Relaxed structures from a DFT study of an O vacancy near the interface of HfO2/SiO2 on Si(001)

They can include metastable forms and reference structures, such as a clean host or a free molecule. Learned potentials proposed many of the starting structures, and made any amorphous part.

A periodic cell (H4Hf33O129Si122, charge +1, net moment 1 μB), relaxed in r2SCAN:
288
Lattice="10.8885 0 0 0 10.8885 0 1.0762 -0.3654 37.9438" pbc="T T T"
O 2.853 2.74 0.1
O 8.317 8.115 0.153
Si 9.457 9.274 0.249
Si 4.033 3.863 0.274
Si 1.59 1.748 0.398
Si 1.996 7.056 0.375
Si 4.095 9.39 0.402
Si 7.508 1.802 0.538
Si 7.195 6.981 0.476
Si 9.176 3.584 0.583
Si 0.234 8.155 1.534
Si 2.819 0.058 1.594
Si 5.672 2.78 1.632
Si 8.475 0.025 1.695
Si 3.025 5.467 1.71
Si 5.628 8.201 1.728
Si 0.097 2.773 1.836
Si 8.301 5.391 1.775
Si 4.266 1.381 2.961
Si 9.776 6.797 2.986
Si 1.525 9.539 2.988
Si 7.029 9.578 3.035
Si 6.923 4.105 3.141
Si 1.556 4.162 3.062
Si 4.341 6.808 3.118
Si 9.779 1.299 3.176
Si 5.623 0.03 4.374
Si 2.924 2.74 4.367
Si 8.345 2.709 4.428
Si 0.208 5.494 4.432
Si 2.908 8.193 4.376
Si 8.398 8.17 4.361
Si 5.642 5.467 4.523
Si 0.25 10.842 4.483
Si 1.602 1.374 5.783
Si 6.977 1.366 5.774
Si 4.248 4.082 5.796
Si 9.728 4.093 5.769
Si 1.564 6.849 5.776
Si 7.053 6.837 5.798
Si 4.28 9.544 5.758
Si 9.73 9.501 5.79
Si 8.356 -0.001 7.111
Si 0.209 2.73 7.129
Si 5.632 2.73 7.136
Si 2.905 5.473 7.131
Si 5.656 8.191 7.134
Si 2.946 0.018 7.157
Si 8.388 5.451 7.161
Si 11.089 8.162 7.161
Si 4.31 1.378 8.525
Si 9.712 1.361 8.477
Si 1.557 4.116 8.492
Si 6.995 4.083 8.501
Si 4.289 6.808 8.494
Si 9.739 6.808 8.538
Si 1.565 9.528 8.503
Si 7.022 9.546 8.504
Si 11.05 -0.021 9.835
Si 2.95 2.783 9.84
Si 5.688 0.021 9.874
Si 8.343 2.706 9.858
Si 5.643 5.445 9.868
Si 11.094 5.443 9.889
Si 2.945 8.177 9.864
Si 8.361 8.177 9.883
Si 1.558 1.379 11.082
Si 9.682 4.084 11.205
Si 1.579 6.817 11.23
Si 6.984 6.815 11.233
Si 4.35 9.53 11.209
Si 7.022 1.354 11.295
Si 4.311 4.101 11.281
Si 9.699 9.536 11.277
Si 2.961 0.081 12.412
Si 11.059 2.655 12.446
Si 2.958 5.507 12.62
Si 8.338 5.463 12.587
Si 11.103 8.173 12.593
Si 8.323 -0.041 12.713
Si 5.67 2.722 12.668
Si 5.674 8.175 12.652
Si 1.526 4.033 13.737
Si 1.663 9.606 13.762
Si 4.273 1.302 13.946
Si 9.782 1.325 13.943
Si 7.01 4.115 14.036
Si 9.729 6.815 13.955
Si 4.245 6.906 14.071
Si 6.995 9.479 14.18
Si 2.623 2.504 15.09
Si 10.934 5.18 15.094
Si 0.553 0.183 15.183
Si 8.726 2.972 15.201
Si 3.264 8.76 15.241
Si 5.849 5.751 15.329
Si 5.08 10.391 15.264
Si 8.232 7.839 15.488
O 1.566 1.382 15.656
O 9.839 4.085 15.715
O 7.052 6.756 15.788
H 0.83 5.807 16.183
O 3.082 3.316 16.43
O 8.166 2.201 16.535
O 11.172 10.232 16.578
H 5.35 -0.06 16.665
O 2.459 8.625 16.706
O 5.141 5.377 16.756
O 8.881 8.072 16.999
Si 1.253 9.341 17.543
Si 7.883 2.697 18.041
Si 2.619 3.375 17.974
O 6.506 3.547 18.007
O 10.024 5.891 18.036
O 1.092 3.966 18.101
Si 5.336 4.649 18.168
Si 9.766 7.482 18.227
O 11.193 8.242 18.268
O 2.703 1.891 18.597
O 9.26 3.428 18.55
O 3.849 4.201 18.679
Si 10.524 4.472 18.66
O 1.936 10.251 18.702
O 7.478 1.451 18.972
O 5.96 5.599 19.341
Si 2.082 0.742 19.522
O 8.983 7.69 19.685
O 0.608 1.291 19.958
O 6.732 10.017 20.038
O 10.768 4.729 20.239
Si 7.563 0.522 20.269
O 9.159 0.273 20.493
Si 6.465 5.178 20.821
O 2.965 0.523 20.864
Si 10.425 1.036 21.107
O 7.911 4.509 21.075
Si 9.21 7.961 21.267
Hf 6.052 8.753 21.36
O 5.383 4.119 21.456
O 3.305 5.701 21.645
O 6.483 6.626 21.579
O 10.398 8.919 21.576
O 7.073 1.187 21.656
Hf 9.773 4.467 21.841
O 4.206 8.17 21.898
O 10.107 2.422 21.983
O 2.92 3.084 22.135
O 1.611 7.672 22.096
Si 3.965 4.316 22.157
O 9.35 6.571 22.168
O 7.903 8.559 22.166
O 11.031 0.241 22.389
Si 3.056 7.126 22.357
O 5.357 10.264 22.586
Hf 3.223 0.937 22.756
O 11.422 4.878 23.149
Hf 0.726 9.156 23.107
O 2.607 9.903 23.292
Hf 7.643 6.627 23.442
Hf 6.596 0.793 23.531
O 4.937 1.931 23.585
O 1.641 1.732 23.723
O 3.904 4.532 23.819
O 6.518 5.025 23.878
Hf 10.469 1.486 24.009
O 8.444 1.887 24.024
Hf 1.936 3.71 24.037
O 8.938 4.772 23.977
O 3.373 7.141 24.035
O 5.921 7.603 24.077
Hf 4.435 9.137 24.148
O 11.492 7.672 24.582
O 10.638 10.516 24.741
Hf 10.565 5.865 24.784
O 6.221 10.111 24.899
Hf 7.521 3.543 24.968
Hf 5.006 5.905 25.004
O 3.736 0.313 25.053
O 8.805 7.158 25.103
O 11.07 3.211 25.2
O 6.58 1.654 25.542
Hf 4.536 2.189 25.699
O 2.729 3.054 25.854
O 5.614 3.996 25.948
O 3.646 8.721 26.021
Hf 2.059 7.233 26.094
O 3.556 5.853 26.433
O 6.526 6.365 26.392
O 8.521 9.835 26.565
O 11.192 5.933 26.696
Hf 6.716 -0.164 26.767
O 1.439 0.795 26.788
O 8.062 3.803 26.815
Hf 10.471 10.419 26.783
O 9.921 1.484 26.922
Hf 8.112 7.741 26.916
O 1.239 9.125 26.854
Hf 2.978 10.453 26.869
Hf 0.973 2.748 27.138
O 4.694 0.882 27.33
O 6.4 8.872 27.572
Hf 6.533 4.89 27.834
O 9.961 7.911 27.856
O 7.256 1.179 28.184
O 10.38 3.887 28.152
O 2.232 7.122 28.216
O 2.24 3.841 28.309
O 8.209 6.118 28.284
Hf 8.894 2.489 28.351
O 4.928 3.694 28.456
Hf 3.442 5.51 28.532
Hf 10.156 5.872 28.63
O 5.294 6.391 28.84
O 2.739 9.839 28.857
O 10.578 10.337 28.861
Hf 0.882 8.576 28.964
Hf 5.601 1.912 29.231
O 0.937 1.882 29.301
O 7.346 3.513 29.358
Hf 5.69 8.365 29.419
O 5.398 10.531 29.681
O 3.727 1.559 29.88
O 11.109 6.971 30.027
O 9.299 1.889 30.226
Hf 2.345 3.004 30.195
O 7.361 8.189 30.295
O 2.892 5.127 30.376
Hf 3.581 10.429 30.533
Hf 10.903 0.518 30.567
O 9.58 4.685 30.685
O 4.344 8.511 30.882
O 0.948 9.395 30.863
O 5.86 2.56 31.217
Hf 7.958 3.302 31.371
O 1.946 0.897 31.584
O 1.059 3.701 31.659
Si 10.584 4.534 31.932
Si 7.724 8.419 31.867
O 7.073 4.968 32.037
O 3.509 3.414 32.054
O 9.192 7.866 32.102
Hf 11.181 7.907 32.141
O 7.492 9.975 32.214
O 9.898 0.123 32.252
O 2.392 7.243 32.26
Si 4.839 2.636 32.501
Hf 2.521 5.21 32.469
O 7.823 1.732 32.553
O 11.243 5.853 32.577
O 6.519 7.622 32.703
O 3.189 9.876 32.699
O 4.262 1.141 32.832
Si 8.409 0.271 32.875
O 4.724 5.99 32.922
Si 2.74 0.52 32.989
O 9.739 3.639 33.027
Hf 4.035 7.991 32.985
Si 6.377 5.975 33.064
O 5.444 3.342 33.833
O 11.168 8.748 33.912
O 1.908 0.822 34.295
O 2.432 5.223 34.416
O 8.222 0.086 34.488
O 7.17 5.868 34.477
Si 9.963 3.466 34.702
O 3.393 7.637 34.817
O 11.493 2.921 35.03
O 8.768 2.521 35.194
O 9.612 4.938 35.25
O 9.233 7.491 35.201
O 3.476 2.571 35.289
Si 1.941 1.998 35.431
Si 5.105 2.822 35.368
Si 2.417 6.47 35.45
Si 10.726 8.161 35.353
Si 7.795 1.255 35.528
O 6.183 1.585 35.491
Si 8.463 6.086 35.458
O 11.793 6.993 35.687
O 5.434 3.823 36.606
O 10.794 9.238 36.588
O 1.848 1.303 36.885
O 2.833 5.901 36.906
O 8.163 0.797 37.018
O 7.843 6.015 36.951
H 5.819 9.593 37.131
H 10.729 3.636 37.19
O 4.091 7.886 37.862

A periodic cell (H4Hf33O129Si122), relaxed in r2SCAN:
288
Lattice="10.8885 0 0 0 10.8885 0 1.0762 -0.3654 37.9438" pbc="T T T"
O 2.862 2.737 0.13
O 8.324 8.115 0.174
Si 9.465 9.273 0.241
Si 4.041 3.861 0.278
Si 1.597 1.743 0.406
Si 2.005 7.052 0.367
Si 4.107 9.389 0.409
Si 7.514 1.796 0.537
Si 7.201 6.979 0.479
Si 9.184 3.579 0.589
Si 0.243 8.152 1.53
Si 2.828 0.055 1.601
Si 5.681 2.777 1.635
Si 8.486 0.022 1.695
Si 3.031 5.466 1.711
Si 5.637 8.198 1.735
Si 0.104 2.768 1.844
Si 8.307 5.387 1.778
Si 4.276 1.378 2.965
Si 9.785 6.795 2.984
Si 1.532 9.533 2.989
Si 7.039 9.576 3.037
Si 6.931 4.101 3.144
Si 1.564 4.159 3.063
Si 4.346 6.805 3.121
Si 9.785 1.294 3.181
Si 5.632 0.027 4.377
Si 2.932 2.737 4.369
Si 8.351 2.705 4.432
Si 0.215 5.49 4.432
Si 2.914 8.189 4.379
Si 8.406 8.165 4.361
Si 5.648 5.463 4.525
Si 0.257 10.836 4.485
Si 1.609 1.369 5.783
Si 6.984 1.361 5.778
Si 4.255 4.077 5.798
Si 9.736 4.088 5.77
Si 1.57 6.843 5.778
Si 7.061 6.832 5.798
Si 4.288 9.54 5.759
Si 9.738 9.495 5.792
Si 8.363 -0.007 7.112
Si 0.216 2.724 7.13
Si 5.639 2.725 7.139
Si 2.912 5.467 7.132
Si 5.663 8.185 7.135
Si 2.953 0.013 7.159
Si 8.395 5.445 7.162
Si 0.207 8.155 7.163
Si 4.316 1.372 8.527
Si 9.719 1.355 8.478
Si 1.564 4.109 8.493
Si 7.002 4.077 8.502
Si 4.296 6.802 8.494
Si 9.746 6.801 8.54
Si 1.573 9.522 8.504
Si 7.029 9.54 8.505
Si 11.057 -0.028 9.836
Si 2.955 2.777 9.842
Si 5.695 0.014 9.875
Si 8.35 2.7 9.859
Si 5.649 5.438 9.869
Si 11.1 5.435 9.89
Si 2.952 8.17 9.864
Si 8.368 8.17 9.884
Si 1.563 1.372 11.084
Si 9.688 4.076 11.207
Si 1.587 6.81 11.23
Si 6.99 6.808 11.234
Si 4.356 9.523 11.21
Si 7.029 1.347 11.296
Si 4.317 4.095 11.282
Si 9.706 9.528 11.277
Si 2.967 0.074 12.412
Si 11.064 2.646 12.45
Si 2.965 5.501 12.622
Si 8.342 5.454 12.588
Si 11.11 8.164 12.592
Si 8.329 -0.05 12.712
Si 5.677 2.715 12.668
Si 5.681 8.168 12.651
Si 1.534 4.025 13.737
Si 1.67 9.597 13.761
Si 4.28 1.295 13.945
Si 9.786 1.314 13.946
Si 7.014 4.109 14.037
Si 9.735 6.806 13.953
Si 4.253 6.9 14.071
Si 7.003 9.469 14.179
Si 2.63 2.497 15.092
Si 10.939 5.171 15.093
Si 0.557 0.17 15.184
Si 8.725 2.958 15.205
Si 3.272 8.755 15.242
Si 5.852 5.743 15.334
Si 5.09 10.384 15.262
Si 8.242 7.832 15.489
O 1.57 1.372 15.639
O 9.842 4.073 15.697
O 7.059 6.748 15.779
H 0.839 5.801 16.175
O 3.085 3.3 16.431
O 8.157 2.186 16.529
O 11.185 10.222 16.576
H 5.362 -0.064 16.661
O 5.136 5.372 16.75
O 2.47 8.623 16.701
O 8.897 8.072 16.986
Si 1.268 9.338 17.554
Si 7.873 2.688 18.042
Si 2.61 3.364 17.978
O 6.494 3.535 17.977
O 10.027 5.886 18.003
O 1.084 3.959 18.07
Si 5.331 4.642 18.169
Si 9.776 7.474 18.226
O 11.208 8.228 18.253
O 9.253 3.427 18.514
O 2.69 1.883 18.599
Si 10.518 4.468 18.65
O 3.841 4.196 18.668
O 1.956 10.247 18.699
O 7.474 1.444 18.971
O 5.956 5.594 19.327
Si 2.075 0.738 19.543
O 8.994 7.69 19.667
O 0.581 1.263 19.927
O 6.719 10.007 20.026
O 10.765 4.725 20.215
Si 7.55 0.506 20.273
O 9.146 0.244 20.483
Si 6.465 5.18 20.816
O 2.94 0.536 20.888
O 7.904 4.493 21.024
Si 10.411 1.012 21.097
Si 9.22 7.959 21.257
O 5.382 4.123 21.445
Hf 6.052 8.746 21.373
O 7.065 1.184 21.65
O 3.298 5.691 21.631
O 6.494 6.625 21.565
O 10.413 8.917 21.551
Hf 9.762 4.449 21.827
O 4.193 8.165 21.799
O 10.072 2.401 21.946
O 2.921 3.089 22.13
O 9.35 6.559 22.134
O 1.614 7.669 22.077
Si 3.963 4.312 22.153
O 7.925 8.559 22.155
Si 3.065 7.13 22.321
O 11.046 0.245 22.379
O 5.386 10.242 22.593
Hf 3.164 0.99 22.797
O 11.396 4.815 23.069
Hf 0.729 9.141 23.103
O 2.603 9.907 23.285
Hf 7.675 6.646 23.445
Hf 6.584 0.798 23.533
O 4.925 1.93 23.59
O 1.609 1.797 23.757
O 3.933 4.545 23.812
O 8.94 4.76 23.947
O 6.532 5.049 23.878
Hf 10.474 1.522 23.991
O 8.43 1.9 24.011
O 3.405 7.158 23.991
O 5.929 7.628 24.039
Hf 1.944 3.833 24.099
Hf 4.418 9.149 24.151
O 11.458 7.678 24.557
O 10.627 10.561 24.737
Hf 10.626 5.808 24.768
O 6.186 10.13 24.917
O 3.697 0.34 25.048
Hf 7.527 3.556 24.957
Hf 5.015 5.933 24.984
O 8.777 7.185 25.1
O 11.037 3.266 25.231
O 6.579 1.664 25.546
Hf 4.531 2.201 25.71
O 2.731 3.056 25.886
O 5.622 4.009 25.937
O 3.63 8.719 26
Hf 2.02 7.131 26.055
O 6.509 6.388 26.391
O 3.603 5.863 26.45
O 8.507 9.859 26.552
O 11.121 5.991 26.746
Hf 6.701 -0.148 26.771
O 1.423 0.808 26.802
O 8.057 3.813 26.817
O 1.214 9.128 26.844
Hf 2.949 10.436 26.843
Hf 10.462 10.431 26.77
O 9.914 1.502 26.937
Hf 8.108 7.762 26.901
Hf 0.96 2.767 27.126
O 4.687 0.876 27.329
O 6.394 8.886 27.582
Hf 6.52 4.904 27.81
O 9.926 7.963 27.884
O 7.243 1.188 28.197
O 10.371 3.898 28.183
O 2.208 7.104 28.224
Hf 8.884 2.508 28.345
O 2.22 3.862 28.327
O 8.195 6.128 28.272
O 4.919 3.686 28.44
Hf 3.432 5.527 28.53
Hf 10.142 5.896 28.61
O 2.734 9.833 28.842
O 5.289 6.395 28.855
Hf 0.871 8.583 28.938
O 10.576 10.359 28.863
Hf 5.587 1.919 29.222
O 0.931 1.893 29.328
O 7.327 3.523 29.364
Hf 5.684 8.367 29.415
O 5.379 10.529 29.692
O 3.716 1.56 29.891
O 11.084 6.989 30.037
O 9.28 1.892 30.232
Hf 2.344 3.013 30.195
O 7.349 8.197 30.31
O 2.914 5.13 30.395
Hf 3.556 10.424 30.52
Hf 10.892 0.529 30.558
O 9.553 4.674 30.729
O 4.333 8.508 30.887
O 0.96 9.402 30.854
O 5.848 2.56 31.226
Hf 7.944 3.304 31.356
O 1.946 0.898 31.601
O 1.057 3.714 31.666
Si 7.714 8.433 31.876
Si 10.576 4.533 31.954
O 3.498 3.411 32.081
O 7.07 4.969 32.054
O 9.183 7.885 32.121
Hf 11.173 7.91 32.11
O 7.478 9.988 32.229
O 9.893 0.125 32.258
O 2.383 7.246 32.265
Si 4.834 2.638 32.509
Hf 2.51 5.212 32.46
O 7.823 1.748 32.575
O 11.233 5.86 32.588
O 6.516 7.631 32.721
O 3.195 9.879 32.713
Si 8.407 0.283 32.875
O 4.265 1.149 32.873
O 4.724 5.994 32.937
Si 2.744 0.521 32.994
Hf 4.032 7.994 32.97
O 9.763 3.632 33.069
Si 6.375 5.982 33.07
O 5.445 3.346 33.845
O 11.177 8.737 33.907
O 1.916 0.823 34.309
O 2.43 5.222 34.42
O 8.229 0.091 34.496
O 7.173 5.872 34.489
Si 9.975 3.466 34.726
O 3.396 7.644 34.822
O 11.502 2.92 35.074
O 8.784 2.523 35.237
O 9.24 7.49 35.219
O 3.483 2.571 35.325
O 9.617 4.935 35.287
Si 10.738 8.157 35.342
Si 1.95 1.993 35.442
Si 5.111 2.823 35.371
Si 2.425 6.473 35.441
Si 7.803 1.256 35.533
O 6.192 1.591 35.512
Si 8.466 6.085 35.462
O 11.802 6.997 35.711
O 5.439 3.823 36.619
O 10.795 9.236 36.587
O 1.859 1.292 36.901
O 2.847 5.902 36.903
O 8.162 0.782 37.029
O 7.84 6.021 36.96
H 5.833 9.595 37.142
H 10.752 3.642 37.208
O 4.104 7.886 37.874

A periodic cell (H4Hf33O129Si122), relaxed in r2SCAN:
288
Lattice="10.8885 0 0 0 10.8885 0 1.0762 -0.3654 37.9438" pbc="T T T"
O 2.853 2.735 0.134
O 8.315 8.117 0.186
Si 4.033 3.859 0.278
Si 9.46 9.271 0.251
Si 1.59 1.738 0.41
Si 2.002 7.051 0.364
Si 4.101 9.391 0.408
Si 7.197 6.975 0.486
Si 7.509 1.801 0.557
Si 9.181 3.582 0.595
Si 0.241 8.151 1.532
Si 2.825 0.056 1.605
Si 5.674 2.785 1.644
Si 8.484 0.024 1.704
Si 3.028 5.468 1.711
Si 5.631 8.2 1.735
Si 0.1 2.77 1.846
Si 8.306 5.389 1.787
Si 4.27 1.382 2.968
Si 9.783 6.799 2.989
Si 1.528 9.535 2.991
Si 7.033 9.578 3.039
Si 1.56 4.163 3.063
Si 4.34 6.809 3.121
Si 9.782 1.299 3.186
Si 6.926 4.107 3.151
Si 5.628 0.032 4.378
Si 2.927 2.743 4.37
Si 8.348 2.71 4.435
Si 0.213 5.495 4.434
Si 2.91 8.194 4.381
Si 8.402 8.171 4.362
Si 5.644 5.472 4.528
Si 0.255 10.841 4.487
Si 1.605 1.377 5.784
Si 6.979 1.368 5.779
Si 4.249 4.086 5.798
Si 9.732 4.096 5.771
Si 7.056 6.841 5.8
Si 1.566 6.851 5.779
Si 4.283 9.548 5.76
Si 9.733 9.503 5.792
Si 8.359 0.002 7.113
Si 0.212 2.733 7.13
Si 5.634 2.735 7.137
Si 2.908 5.477 7.133
Si 5.66 8.196 7.136
Si 2.949 0.023 7.158
Si 8.391 5.455 7.161
Si 0.203 8.165 7.162
Si 4.312 1.385 8.525
Si 9.714 1.366 8.477
Si 1.559 4.12 8.493
Si 6.997 4.088 8.499
Si 4.292 6.814 8.493
Si 9.741 6.813 8.538
Si 1.567 9.534 8.5
Si 7.025 9.552 8.506
Si 11.054 -0.015 9.833
Si 2.953 2.79 9.84
Si 5.691 0.03 9.872
Si 8.345 2.712 9.855
Si 11.095 5.448 9.888
Si 5.646 5.451 9.866
Si 2.948 8.185 9.86
Si 8.365 8.182 9.882
Si 1.56 1.386 11.08
Si 9.681 4.09 11.202
Si 1.582 6.826 11.224
Si 6.986 6.821 11.231
Si 4.35 9.542 11.204
Si 7.024 1.364 11.293
Si 4.314 4.111 11.28
Si 9.703 9.542 11.273
Si 2.963 0.092 12.412
Si 11.059 2.662 12.442
Si 2.961 5.52 12.614
Si 8.336 5.465 12.586
Si 5.676 8.188 12.641
Si 11.107 8.179 12.588
Si 8.326 -0.033 12.705
Si 5.674 2.734 12.667
Si 1.526 4.047 13.724
Si 1.665 9.614 13.759
Si 4.276 1.318 13.944
Si 9.783 1.331 13.937
Si 9.73 6.821 13.944
Si 7.009 4.125 14.043
Si 4.248 6.926 14.059
Si 6.998 9.488 14.167
Si 2.62 2.523 15.082
Si 10.935 5.189 15.088
Si 0.553 0.191 15.178
Si 8.726 2.972 15.203
Si 3.273 8.78 15.238
Si 5.844 5.772 15.324
Si 5.09 10.406 15.255
Si 8.237 7.852 15.473
O 1.564 1.396 15.628
O 9.841 4.09 15.694
O 7.056 6.77 15.777
H 0.837 5.817 16.17
O 3.052 3.341 16.42
O 8.181 2.191 16.533
O 11.189 10.253 16.577
H 5.365 -0.048 16.656
O 5.102 5.423 16.734
O 2.482 8.661 16.705
O 8.906 8.106 16.961
Si 1.274 9.371 17.552
O 6.477 3.569 17.89
Si 7.857 2.731 18.024
Si 2.588 3.395 17.971
O 10.023 5.924 18.005
O 1.065 3.993 18.093
Si 5.312 4.663 18.136
Si 9.778 7.515 18.207
O 11.216 8.255 18.242
O 9.223 3.481 18.52
O 2.675 1.91 18.581
O 3.827 4.221 18.651
Si 10.498 4.508 18.664
O 1.95 10.276 18.711
O 7.431 1.523 18.986
O 5.953 5.587 19.304
Si 2.061 0.777 19.539
O 8.99 7.758 19.636
O 0.564 1.307 19.911
O 6.665 10.089 20.002
O 10.726 4.762 20.235
Si 7.523 0.569 20.273
O 9.121 0.296 20.457
Si 6.398 5.205 20.817
O 2.926 0.594 20.887
Si 10.386 1.064 21.076
O 7.842 4.545 21.089
Si 9.188 8.013 21.23
Hf 5.994 8.815 21.329
O 5.291 4.172 21.442
O 6.392 6.677 21.521
O 10.361 8.976 21.582
O 7.061 1.233 21.663
O 3.246 5.771 21.653
O 10.04 2.449 21.929
Hf 9.724 4.499 21.852
O 4.141 8.241 21.876
O 9.317 6.604 22.084
O 1.544 7.717 22.14
O 7.855 8.593 22.071
O 2.85 3.156 22.166
Si 3.889 4.382 22.183
O 11.029 0.298 22.355
Si 3.004 7.196 22.366
O 5.373 10.295 22.587
Hf 3.142 1.041 22.8
Hf 0.681 9.237 23.128
O 11.325 4.874 23.171
O 2.57 9.966 23.298
Hf 7.59 6.659 23.352
Hf 6.564 0.862 23.548
O 4.891 1.976 23.595
O 1.583 1.828 23.748
O 3.843 4.623 23.839
O 6.468 5.034 23.836
O 8.862 4.857 23.945
Hf 10.428 1.556 23.974
O 8.401 1.981 24.022
O 3.334 7.22 24.041
O 5.869 7.631 24.041
Hf 4.423 9.2 24.134
Hf 1.862 3.842 24.154
O 11.455 7.804 24.655
O 10.63 10.61 24.738
Hf 10.449 6.014 24.763
O 8.718 7.472 24.814
O 6.21 10.159 24.899
Hf 7.495 3.617 25.013
Hf 5.027 5.94 24.989
O 3.701 0.356 25.061
O 10.992 3.153 25.241
O 6.564 1.688 25.555
Hf 4.529 2.216 25.733
O 2.708 3.061 25.887
O 5.577 4.03 25.936
Hf 2.117 7.313 26.012
O 3.709 8.781 26.031
O 6.668 6.294 26.337
O 3.651 5.972 26.459
O 8.594 9.792 26.534
O 9.795 5.988 26.627
Hf 6.804 -0.237 26.763
O 1.449 0.811 26.844
Hf 8.287 7.601 26.796
Hf 10.51 10.45 26.789
O 7.987 3.769 26.905
O 1.26 9.139 26.86
Hf 3.001 10.483 26.899
O 9.915 1.489 27.002
Hf 0.923 2.757 27.137
O 4.674 0.901 27.357
O 6.492 8.822 27.561
Hf 6.499 4.92 27.892
O 9.955 7.953 28.028
O 1.912 6.902 28.058
O 7.254 1.142 28.195
O 10.378 3.919 28.216
O 2.239 3.777 28.323
Hf 8.866 2.501 28.379
O 4.895 3.672 28.454
Hf 3.352 5.47 28.484
O 8.011 6.176 28.552
Hf 9.946 5.862 28.757
O 5.188 6.4 28.815
O 2.752 9.725 28.861
O 10.601 10.349 28.872
Hf 11.704 8.526 28.973
Hf 5.583 1.886 29.206
O 0.901 1.876 29.363
O 7.291 3.479 29.403
Hf 5.742 8.335 29.384
O 5.388 10.484 29.653
O 3.715 1.51 29.902
O 11.061 6.95 30.115
Hf 2.337 2.969 30.207
O 9.257 1.884 30.274
O 2.876 5.121 30.371
O 7.351 8.202 30.37
Hf 3.583 10.366 30.518
Hf 10.883 0.498 30.589
O 9.527 4.672 30.745
O 4.383 8.474 30.886
O 0.91 9.374 30.882
O 5.84 2.509 31.238
Hf 7.916 3.253 31.395
O 1.931 0.868 31.609
O 1.044 3.697 31.665
Si 7.693 8.412 31.936
Si 10.564 4.512 31.965
O 3.496 3.395 32.065
O 7.057 4.938 32.072
Hf 11.15 7.877 32.136
O 9.157 7.856 32.192
O 9.866 0.102 32.282
O 2.38 7.222 32.258
O 7.447 9.962 32.303
Si 4.82 2.608 32.513
Hf 2.502 5.194 32.457
O 7.794 1.717 32.631
O 11.22 5.827 32.624
O 3.198 9.847 32.697
O 6.487 7.6 32.762
Si 8.391 0.254 32.921
O 4.245 1.128 32.889
O 4.71 5.952 32.941
Si 2.734 0.484 32.995
Hf 4.041 7.961 32.959
O 9.744 3.601 33.068
Si 6.36 5.945 33.092
O 5.428 3.324 33.847
O 11.179 8.726 33.928
O 1.911 0.783 34.317
O 2.422 5.206 34.419
O 8.239 0.069 34.544
O 7.17 5.838 34.505
Si 9.966 3.443 34.728
O 3.399 7.624 34.815
O 11.492 2.888 35.068
O 9.241 7.47 35.237
O 3.471 2.548 35.327
O 8.772 2.513 35.255
O 9.621 4.917 35.284
Si 1.941 1.962 35.442
Si 5.098 2.804 35.374
Si 2.425 6.459 35.439
Si 10.738 8.143 35.358
O 6.181 1.575 35.522
Si 8.468 6.064 35.471
Si 7.793 1.245 35.558
O 11.806 6.986 35.727
O 5.427 3.812 36.616
O 10.791 9.228 36.598
O 1.85 1.274 36.907
O 2.856 5.893 36.902
O 7.847 6 36.971
O 8.143 0.784 37.057
H 5.827 9.598 37.142
H 10.745 3.641 37.21
O 4.096 7.89 37.873
